Relaxed crystal structures

LiMnPt2 (I4/mmm), relaxed in r2SCAN:
{"group": "I4/mmm", "cell": {"a": 3.97, "c": 7.118}, "sites": [["Mn", "2a", 0, 0, 0], ["Li", "2b", 0, 0, 0.5], ["Pt", "4d", 0, 0.5, 0.25]]}

Na2MnPt3 (R-3m), relaxed in r2SCAN:
{"group": "R-3m", "cell": {"a": 5.414, "c": 12.561}, "sites": [["Mn", "3a", 0, 0, 0], ["Na", "6c", 0, 0, 0.3796], ["Pt", "9d", 0.5, 0, 0.5]]}

WMn2Pt5 (Cmmm), relaxed in r2SCAN:
{"group": "Cmmm", "cell": {"a": 7.842, "b": 7.844, "c": 3.887}, "sites": [["W", "2b", 0.5, 0, 0], ["Mn", "4h", 0.2459, 0, 0.5], ["Pt", "2a", 0, 0, 0], ["Pt", "4e", 0.25, 0.25, 0], ["Pt", "4j", 0, 0.2642, 0.5]]}

Mn4Pt12B (Im-3m), relaxed in r2SCAN:
{"group": "Im-3m", "cell": {"a": 7.942}, "sites": [["B", "2a", 0, 0, 0], ["Mn", "8c", 0.25, 0.25, 0.25], ["Pt", "12e", 0.2608, 0, 0], ["Pt", "12d", 0.25, 0, 0.5]]}

LiMn2Pt5 (Cmmm), relaxed in r2SCAN:
{"group": "Cmmm", "cell": {"a": 7.719, "b": 7.621, "c": 3.967}, "sites": [["Li", "2b", 0.5, 0, 0], ["Mn", "4h", 0.2437, 0, 0.5], ["Pt", "2a", 0, 0, 0], ["Pt", "4e", 0.25, 0.25, 0], ["Pt", "4j", 0, 0.2619, 0.5]]}

Mn2Pt5Cu (Cmmm), relaxed in r2SCAN:
{"group": "Cmmm", "cell": {"a": 7.848, "b": 7.599, "c": 3.902}, "sites": [["Cu", "2b", 0.5, 0, 0], ["Mn", "4h", 0.2463, 0, 0.5], ["Pt", "2a", 0, 0, 0], ["Pt", "4e", 0.25, 0.25, 0], ["Pt", "4j", 0, 0.2613, 0.5]]}
